Relaxed structures from a DFT study of an N vacancy near the interface of Si2N2O on Si(001)

They can include metastable forms and reference structures, such as a clean host or a free molecule. Learned potentials proposed many of the starting structures, and made any amorphous part.

A periodic cell (H16N99O50Si322, charge -1), relaxed in HSE06:
487
Lattice="11.5491 11.5491 0 -11.5491 11.5491 0 -0.0578 0.2343 28.0609" pbc="T T T"
O -4.217 7.508 0.1
O 7.347 7.544 0.088
N 11.315 11.724 0.176
N -0.238 11.808 0.175
N 3.513 14.892 0.363
Si -5.038 11.534 0.682
Si 6.554 11.53 0.686
Si -1.962 3.943 0.757
Si -10.158 11.753 0.846
Si -2.094 15.477 0.772
Si 2.586 3.84 0.905
Si -5.675 7.653 0.867
Si 1.381 7.704 0.929
Si 5.899 7.682 0.877
Si 1.374 11.869 0.894
Si 1.357 19.279 0.92
Si -1.054 7.813 1.017
Si -1.865 11.665 0.988
Si 9.707 11.653 0.989
Si 5.107 15.257 0.953
Si -1.075 19.356 1.026
Si -6.545 15.398 1.121
Si 2.075 15.551 1.147
Si 1.891 9.779 2.026
Si -1.897 5.886 2.12
Si -9.656 9.748 2.066
Si -5.597 9.672 2.104
Si 5.963 9.689 2.104
Si -5.788 13.394 2.13
Si 5.835 13.381 2.136
Si -1.918 17.431 2.13
Si 5.593 17.278 2.201
Si 1.849 2.045 2.25
Si -1.961 2.076 2.252
Si 1.929 5.825 2.261
Si 5.697 5.803 2.252
Si -1.789 9.688 2.256
Si -2.034 13.616 2.273
Si -1.79 21.234 2.271
Si 1.681 13.617 2.419
Si 1.926 17.506 2.376
Si -7.649 9.746 3.394
Si 3.891 9.759 3.376
Si -3.892 5.827 3.454
Si -7.723 13.417 3.519
Si 3.818 13.461 3.497
Si -3.856 17.42 3.522
Si -0.041 2.086 3.627
Si -0.012 5.789 3.583
Si 3.811 5.931 3.634
Si -3.764 9.631 3.568
Si 7.788 9.634 3.58
Si 0.099 9.749 3.616
Si -3.948 13.563 3.592
Si 7.673 13.561 3.591
Si -0.06 17.326 3.621
Si 0.096 21.293 3.633
Si -0.185 13.594 3.749
Si 3.832 17.477 3.7
Si -7.705 15.434 4.837
Si -3.858 3.951 4.902
Si -3.858 7.717 4.916
Si 0 7.763 4.909
Si -7.677 7.892 4.928
Si 3.864 7.878 4.894
Si -7.705 11.564 4.919
Si -3.851 11.598 4.908
Si 3.835 11.589 4.891
Si 7.719 11.603 4.908
Si 3.843 15.428 4.873
Si -3.87 15.502 4.914
Si -0.008 19.318 4.937
Si 0.017 0.125 4.958
Si -0.031 3.949 5.01
Si -0.028 11.625 5.013
Si -3.844 19.295 4.962
Si -0.063 15.494 5.062
Si -5.81 15.49 6.244
Si 5.758 15.487 6.249
Si -1.968 3.934 6.311
Si 1.952 3.902 6.255
Si -5.77 7.804 6.304
Si -1.93 7.758 6.29
Si 1.933 7.793 6.266
Si 5.76 7.809 6.298
Si -9.613 11.62 6.303
Si -5.776 11.602 6.272
Si -1.966 11.602 6.329
Si 1.933 11.624 6.298
Si 5.771 11.617 6.251
Si 9.624 11.627 6.298
Si 1.94 15.444 6.277
Si -1.999 15.489 6.348
Si -1.924 19.322 6.327
Si 1.932 19.339 6.284
Si 1.948 5.831 7.603
Si 5.737 5.845 7.633
Si -9.612 13.556 7.644
Si -5.782 13.563 7.608
Si 5.771 13.561 7.609
Si 1.946 17.377 7.617
Si 5.746 17.391 7.638
Si -1.949 2.006 7.656
Si -1.943 5.84 7.67
Si -9.646 9.704 7.665
Si -5.773 9.72 7.676
Si -1.967 9.681 7.681
Si 1.907 9.701 7.654
Si 5.768 9.731 7.661
Si 9.61 9.714 7.677
Si -1.96 13.546 7.671
Si 1.931 13.547 7.656
Si -1.956 17.397 7.697
Si -0.004 2.008 8.99
Si -3.88 5.83 9.015
Si 0.021 5.804 8.973
Si 3.826 5.823 9.01
Si -7.712 9.72 9.022
Si -0.013 9.695 9.014
Si 3.836 9.725 9.018
Si 7.675 9.736 9.037
Si -7.694 13.576 8.993
Si -3.887 13.557 9.013
Si -0.012 13.551 8.998
Si 3.857 13.576 8.994
Si 7.672 13.558 9.005
Si -3.898 17.386 9.026
Si 0.017 17.352 8.986
Si 3.832 17.37 9.014
Si -0.007 21.251 9.032
Si -3.878 9.72 9.06
Si 0.011 7.724 10.314
Si 3.831 7.761 10.325
Si 7.656 7.776 10.346
Si 0.01 19.275 10.322
Si 3.832 19.308 10.331
Si -0.006 0.106 10.366
Si 0.002 3.904 10.393
Si -3.891 7.759 10.354
Si -0.012 11.643 10.362
Si -7.706 11.68 10.367
Si -3.884 11.67 10.408
Si 3.842 11.681 10.367
Si 7.669 11.673 10.402
Si -0.001 15.45 10.4
Si -7.728 15.459 10.414
Si -3.884 15.454 10.412
Si 3.823 15.457 10.416
Si 7.672 15.453 10.407
Si -1.926 7.727 11.633
Si -1.931 19.279 11.632
Si -5.819 7.726 11.701
Si 5.728 7.736 11.695
Si 1.923 7.763 11.686
Si -9.629 11.718 11.725
Si -1.93 11.655 11.724
Si 1.917 11.716 11.72
Si 9.621 11.659 11.723
Si 1.923 19.311 11.691
Si -1.93 3.894 11.759
Si 1.899 3.902 11.812
Si -5.816 11.679 11.772
Si 5.735 11.682 11.768
Si -5.812 15.435 11.788
Si -1.934 15.443 11.761
Si 1.899 15.449 11.814
Si 5.742 15.433 11.786
Si -1.919 9.654 12.943
Si 1.909 9.744 12.949
Si -1.919 21.206 12.942
Si -9.64 9.744 12.952
Si -5.848 9.676 12.984
Si 5.698 9.681 12.981
Si -1.968 5.86 13.057
Si 1.924 5.877 13.108
Si -5.798 17.375 13.103
Si -1.971 17.41 13.055
Si 1.924 17.423 13.112
Si 5.751 17.368 13.109
Si -1.889 1.983 13.176
Si -1.891 13.53 13.175
Si 5.724 13.562 13.25
Si -9.657 13.549 13.262
Si 1.89 13.545 13.26
Si -5.828 13.562 13.252
Si -3.876 9.541 14.2
Si 7.67 9.543 14.195
Si -7.773 9.694 14.334
Si 3.774 9.699 14.333
Si 0.003 9.829 14.274
Si 0.003 21.376 14.277
Si -0.051 5.996 14.387
Si -0.054 17.542 14.386
Si -3.87 5.779 14.463
Si 3.855 5.809 14.498
Si -3.816 13.488 14.521
Si 7.734 13.49 14.522
Si -3.873 17.33 14.459
Si 3.853 17.351 14.502
Si -0.031 2.041 14.69
Si -7.758 13.534 14.705
Si 3.79 13.531 14.702
Si -0.032 13.589 14.689
Si -3.89 11.365 15.588
Si 7.655 11.365 15.583
Si -3.947 7.751 15.728
Si 3.774 7.808 15.716
Si -0.02 8.004 15.664
Si -3.949 19.302 15.723
Si 3.774 19.35 15.719
Si -0.024 19.548 15.665
Si 0.001 4.195 15.847
Si -0.002 15.74 15.846
Si -3.738 3.892 15.898
Si -7.752 11.435 15.905
Si 3.794 11.438 15.908
Si -0.108 11.492 15.941
Si -3.738 15.442 15.891
Si -0.11 23.041 15.941
Si 3.809 4.009 16.071
Si 3.802 15.55 16.074
Si -1.994 8.227 16.907
Si -5.704 10.682 16.889
Si 5.842 10.682 16.887
Si -1.999 19.778 16.906
Si 1.852 7.87 17.083
Si -5.897 8.168 17.056
Si 5.653 8.171 17.052
Si 1.849 19.407 17.082
Si -2.183 11.12 17.16
Si 9.358 11.12 17.155
Si -5.656 15.214 17.22
Si 5.885 15.21 17.22
Si -1.821 4.43 17.31
Si 1.804 4.646 17.317
Si -9.72 11.093 17.259
Si 1.827 11.101 17.267
Si -1.826 15.981 17.305
Si 1.796 16.184 17.324
N 1.686 6.307 18.02
N 1.906 9.445 17.989
N -2.447 9.593 18.044
N 9.094 9.595 18.043
O -2.263 12.551 18.002
O 9.261 12.553 17.99
N 1.681 17.843 18.026
N 1.905 20.984 17.98
H -1.495 3.359 18.273
N -5.466 13.737 18.25
N 6.066 13.733 18.253
H -1.503 14.911 18.269
O -6.227 7.249 18.419
O 5.326 7.253 18.414
O 1.513 3.487 18.461
Si -1.779 6.591 18.461
O 1.496 15.039 18.482
Si -1.784 18.139 18.458
N -9.611 12.193 18.604
N 1.932 12.201 18.616
N -5.245 16.233 18.615
N 6.291 16.228 18.618
Si -5.395 12.04 18.718
Si 6.142 12.035 18.721
N -3.286 7.163 19.089
N -3.291 18.714 19.087
Si 1.732 2.198 19.407
Si 5.498 5.969 19.415
Si 1.724 13.751 19.429
Si 5.492 17.514 19.42
Si -3.244 8.856 19.475
Si 8.298 8.858 19.474
Si -2.705 13.003 19.482
Si 8.829 13.001 19.474
Si -4.912 14.804 19.495
Si 6.623 14.798 19.497
N -0.528 7.05 19.638
N -6.689 11.203 19.59
N 4.849 11.201 19.598
N -0.532 18.589 19.638
Si 1.115 6.557 19.674
Si 1.662 9.452 19.697
Si -8.231 11.88 19.708
Si 3.311 11.884 19.72
Si 1.111 18.095 19.681
Si 1.665 20.989 19.686
H -3.648 6.682 19.905
O -4.73 9.387 19.924
O 6.814 9.39 19.937
N -4.057 12.026 19.869
N 7.479 12.024 19.87
N 8.225 14.559 19.948
H -3.652 18.235 19.904
N 4.105 5.127 19.985
O 0.088 9.651 20.045
N -8.178 13.587 19.96
N 3.363 13.59 19.978
N -3.311 14.561 19.955
N 4.099 16.67 19.998
O 0.091 21.189 20.039
N 2.107 7.904 20.343
N 2.111 19.441 20.333
O -1.433 12.716 20.44
O 10.107 12.711 20.421
N -9.006 10.606 20.606
N 2.528 10.623 20.626
Si -0.701 8.397 20.727
Si -6.035 10.006 20.742
Si -7.436 14.956 20.651
Si 4.107 14.955 20.668
Si -0.705 19.941 20.721
N 1.339 5.304 20.756
O -5.289 6.462 20.825
Si 5.505 10.006 20.755
O -5.844 14.665 20.83
O 5.699 14.659 20.839
N 1.333 16.855 20.787
O -5.291 18.016 20.823
N 0.793 2.489 20.898
N -2.317 8.803 20.939
N 0.797 14.038 20.938
N -2.32 20.352 20.934
Si 2.991 5.467 21.228
Si 2.991 17.012 21.242
N -6.815 8.582 21.429
N 4.725 8.582 21.441
Si -0.716 2.067 21.558
Si -4.065 11.884 21.587
Si 7.474 11.885 21.587
Si -0.716 13.614 21.588
Si -3.126 14.809 21.67
Si 8.42 14.807 21.661
O -1.521 3.49 21.751
Si 1.329 3.892 21.764
Si 3.073 8.121 21.816
O -1.517 15.04 21.777
Si 1.327 15.446 21.8
Si 3.084 19.665 21.798
N 3.047 3.873 21.855
N 3.045 15.421 21.881
N -5.531 11.131 21.977
N 6.005 11.141 21.99
H -3.865 4.433 22.108
Si -5.64 7.439 22.107
Si 5.897 7.429 22.113
H -3.866 15.984 22.11
O -0.045 8.173 22.197
O -0.049 19.706 22.188
Si -9.135 10.749 22.283
Si 2.416 10.77 22.304
N -2.852 10.979 22.346
N 8.681 10.974 22.344
N 3.054 6.566 22.509
Si -2.864 9.295 22.485
Si 8.674 9.29 22.478
N -3.52 13.318 22.476
N 8.025 13.318 22.47
N 3.078 18.12 22.509
N 7.17 8.447 22.744
N -4.373 8.459 22.741
O -10.497 11.397 22.793
O -7.942 11.666 22.777
O 3.603 11.707 22.781
O 1.073 11.433 22.852
N -8.98 9.222 22.976
N 2.575 9.244 22.996
N -0.813 1.415 23.169
Si -6.413 11.851 23.23
Si 5.131 11.879 23.24
N -0.81 12.971 23.206
N 0.767 4.256 23.384
Si -2.426 12.273 23.408
Si 9.13 12.273 23.391
N -6.417 13.563 23.359
N 5.144 13.592 23.386
H -5.551 14.08 23.399
H 6.018 14.097 23.415
N 0.773 15.807 23.447
N -6.158 6.378 23.478
N 5.365 6.362 23.47
H -4.743 8.769 23.639
H 6.813 8.746 23.651
Si 0.781 1.057 23.842
Si -0.456 8.075 23.764
Si -0.472 19.61 23.751
O -3.585 6.047 23.89
N -1.814 9.144 23.921
Si 0.795 12.642 23.895
N -9.404 13.658 23.869
O -3.651 17.557 23.9
N -1.823 20.684 23.908
Si 3.755 5.937 23.99
N -1.017 6.505 23.987
N 2.174 13.689 23.974
Si 3.777 17.519 23.995
N -1.056 18.041 23.961
Si -7.739 14.103 24.27
Si 3.847 14.158 24.308
N 3.444 4.277 24.432
Si -0.22 5.097 24.421
N 3.472 15.867 24.446
Si -0.273 16.638 24.44
Si 1.829 3.643 24.631
Si -5.008 5.986 24.634
Si 2.179 20.88 24.634
Si 2.188 9.345 24.659
Si 1.863 15.245 24.695
Si -5.067 17.529 24.658
N -6.076 11.336 24.812
N 5.447 11.39 24.836
Si -2.38 17.496 24.848
N 0.862 19.738 24.844
Si -2.332 5.933 24.867
N 0.88 8.199 24.855
H -9.792 10.67 24.906
N -3.031 11.6 24.913
N 8.557 11.614 24.911
H 1.753 10.682 24.953
N -1.645 4.36 25.063
H -6.229 10.384 25.112
N -1.722 15.913 25.056
H 5.279 10.446 25.155
Si -2.348 10.064 25.285
Si 9.203 10.06 25.27
O 6.577 16.062 25.301
N 3.23 6.789 25.401
O -11.039 12.176 25.378
O -5.094 16.082 25.371
N 3.196 18.333 25.407
O 0.522 12.282 25.452
O -8.12 9.287 25.737
N 0.776 5.461 25.818
O -5.11 7.163 25.76
O 6.408 7.185 25.757
O 3.448 9.298 25.751
Si 1.535 6.958 25.867
N -7.528 13.5 25.896
N 0.669 17.048 25.869
Si 1.5 18.51 25.874
N 4.126 13.638 25.973
O -3.465 9.211 26.111
O 8.052 9.231 26.074
Si -6.17 12.506 26.064
Si 5.445 12.57 26.081
N 1.506 3.079 26.234
N -4.742 13.523 26.171
N 6.898 13.543 26.164
O -2.671 18.27 26.244
O -2.649 6.693 26.268
O -1.158 10.523 26.298
O -1.16 22.021 26.303
Si -3.334 12.557 26.382
Si 8.292 12.566 26.388
N -1.803 13.325 26.357
N 9.838 13.304 26.372
N 1.618 14.781 26.359
Si -1.69 3.451 26.505
Si 10.987 12.001 26.544
Si -1.873 15.016 26.493
Si -3.851 7.732 26.611
Si -0.608 12.064 26.555
Si -3.874 19.307 26.592
Si 3.548 7.94 26.66
Si -4.798 15.173 26.71
Si 6.949 15.201 26.651
Si 3.527 19.491 26.655
Si -8.751 13.774 27.107
Si 0.944 4.352 27.232
Si 2.941 13.985 27.157
Si 0.759 15.947 27.276
N -3.094 3.902 27.408
N 1.986 7.653 27.385
N -3.269 15.458 27.44
N 1.969 19.197 27.394
O -6.122 11.66 27.467
O 5.462 11.713 27.475
O -9.256 12.255 27.604
O 5.853 15.774 27.65
N -0.649 4.036 27.75
O -6.862 8.013 27.741
H -1.544 8.182 27.674
O -6.011 15.623 27.652
N -0.822 15.575 27.716
H -1.54 19.707 27.676
O 4.696 8.014 27.762
O 2.403 12.568 27.801
N -3.434 11.863 28.018
N 8.15 11.86 28.016
